Relaxed structures from a DFT study of the aqueous cleavage of the Si-C bond of SiF-CH2 at a corner of the cage Si4(CH2)6, whose other corners bear H (a cluster model of SiC) by F⁻; 3 further explicit waters

They can include metastable forms and fragments. Learned potentials proposed many of the starting structures.

The reactants' complex (6 C, 2 F, 21 H, 3 O and 4 Si atoms, charge -1, singlet), relaxed in B3LYP-D4 in a continuum of water:
36
pbc="F F F"
F 0.972 -2.041 -1.328
Si -0.092 -0.984 -0.635
C -1.803 -1.688 -0.776
Si -3.053 -0.508 -0.001
C -2.586 -0.257 1.801
Si -0.852 0.446 1.968
C -0.78 2.082 1.048
Si -1.207 1.867 -0.769
C -2.936 1.142 -0.891
C 0.006 0.639 -1.53
C 0.358 -0.749 1.15
F 4.38 -0.293 -0.386
O 3.196 1.859 0.423
O 3.693 -2.335 1.06
O 3.364 -1.03 -2.664
H -2.062 -1.847 -1.838
H -1.856 -2.665 -0.264
H -4.428 -1.075 -0.116
H -3.308 0.431 2.277
H -2.647 -1.222 2.336
H -0.489 0.628 3.403
H -1.492 2.79 1.508
H 0.228 2.522 1.145
H -1.128 3.171 -1.489
H -3.662 1.849 -0.452
H -3.206 1.008 -1.954
H 1.029 1.047 -1.467
H -0.239 0.5 -2.598
H 1.378 -0.336 1.234
H 0.334 -1.716 1.683
H 3.637 1.019 0.108
H 2.25 1.658 0.417
H 3.944 -1.539 0.512
H 2.759 -2.2 1.276
H 2.527 -1.44 -2.391
H 3.771 -0.734 -1.804

The products' complex (6 C, 2 F, 21 H, 3 O and 4 Si atoms, charge -1, singlet), relaxed in B3LYP-D4 in a continuum of water:
36
pbc="F F F"
F -2.253 -0.716 1.008
Si -0.571 -1.247 0.962
C 0.109 0.459 1.384
Si 1.178 1.265 0.063
C 1.811 0.018 -1.19
Si 0.386 -0.852 -2.05
C -0.581 0.458 -2.99
Si -1.117 1.996 -2.051
C 0.247 2.584 -0.899
C -2.722 1.719 -1.134
C -0.676 -1.815 -0.831
F 1.099 -1.932 1.058
O -0.93 -2.336 2.233
O 0.747 -2.168 4.448
O 2.966 -1.312 2.825
H -0.7 1.155 1.655
H 0.745 0.342 2.278
H 2.345 1.924 0.732
H 2.464 -0.72 -0.698
H 2.41 0.553 -1.948
H 0.933 -1.813 -3.06
H 0.085 0.794 -3.807
H -1.464 0.004 -3.475
H -1.366 3.079 -3.056
H 1.001 3.102 -1.522
H -0.165 3.341 -0.209
H -3.523 1.436 -1.838
H -2.622 0.92 -0.386
H -1.716 -1.821 -1.195
H -0.313 -2.857 -0.862
H -3.035 2.641 -0.616
H -1.858 -2.268 2.502
H 1.578 -1.849 4.04
H 0.132 -2.246 3.681
H 2.308 -1.488 2.11
H 3.067 -0.348 2.834

An intermediate (6 C, 2 F, 21 H, 3 O and 4 Si atoms, charge -1, singlet), relaxed in B3LYP-D4 in a continuum of water:
36
pbc="F F F"
F -1.686 1.975 0.078
Si -0.47 0.886 -0.391
C -1.774 -0.571 -0.461
Si -1.132 -2.254 -0.945
C -0.334 -2.15 -2.645
Si 0.94 -0.773 -2.636
C 2.247 -1.167 -1.342
Si 1.5 -1.423 0.366
C 0.209 -2.78 0.263
C 0.655 0.15 0.941
C 0.069 0.831 -2.203
F 0.592 2.518 -0.245
O 0.629 3.752 2.021
O -2.793 1.736 2.649
O -0.31 2.028 3.904
H -2.254 -0.656 0.532
H -2.575 -0.288 -1.171
H -2.226 -3.279 -0.964
H 0.136 -3.115 -2.904
H -1.099 -1.932 -3.412
H 1.589 -0.653 -3.979
H 2.793 -2.079 -1.642
H 2.983 -0.343 -1.301
H 2.581 -1.8 1.33
H 0.666 -3.73 -0.068
H -0.225 -2.947 1.265
H 0.034 -0.124 1.812
H 1.417 0.864 1.287
H -0.833 0.885 -2.84
H 0.715 1.681 -2.468
H 0.631 3.277 1.14
H 1.546 4.03 2.163
H -2.512 1.805 1.718
H -1.947 1.817 3.148
H 0.149 1.185 3.766
H 0.09 2.642 3.234

A reactant or product on its own (6 C, 1 F, 15 H and 4 Si atoms, singlet), relaxed in B3LYP-D4 in a continuum of water:
26
pbc="F F F"
F -3.468 0.447 -0.108
Si -1.836 0.236 -0.058
C -1.238 0.549 1.673
Si 0.632 0.317 1.767
C 1.438 1.512 0.562
Si 0.841 1.219 -1.195
C 1.242 -0.551 -1.679
Si 0.433 -1.781 -0.512
C 1.037 -1.439 1.234
C -1.433 -1.506 -0.56
C -1.033 1.433 -1.23
H -1.727 -0.148 2.376
H -1.493 1.578 1.983
H 1.106 0.569 3.158
H 1.208 2.55 0.862
H 2.535 1.391 0.603
H 1.48 2.182 -2.137
H 0.897 -0.739 -2.712
H 2.337 -0.697 -1.665
H 0.751 -3.181 -0.916
H 0.57 -2.155 1.934
H 2.13 -1.595 1.282
H -1.803 -1.703 -1.581
H -1.923 -2.222 0.123
H -1.286 2.47 -0.946
H -1.399 1.264 -2.257

A reactant or product on its own (6 C, 2 F, 16 H and 4 Si atoms, singlet), relaxed in B3LYP-D4 in a continuum of water:
28
pbc="F F F"
C -3.245 1.628 0.336
Si -1.511 0.921 0.336
C -1.548 -0.928 0.674
Si 0.01 -1.896 0.307
C 0.563 -1.52 -1.445
Si 0.912 0.31 -1.662
C -0.649 1.273 -1.297
C 2.347 0.77 -0.518
Si 2.314 0.128 1.207
F 1.727 1.26 2.211
F 3.845 -0.02 1.741
C 1.436 -1.467 1.474
H -3.747 1.443 1.3
H -3.228 2.717 0.16
H -3.849 1.162 -0.46
H -0.736 1.579 1.424
H -1.863 -1.099 1.719
H -2.341 -1.359 0.033
H -0.263 -3.353 0.474
H -0.23 -1.826 -2.151
H 1.467 -2.106 -1.686
H 1.359 0.6 -3.055
H -0.452 2.357 -1.376
H -1.365 1.024 -2.103
H 3.252 0.338 -0.987
H 2.493 1.865 -0.506
H 2.192 -2.261 1.324
H 1.108 -1.541 2.525
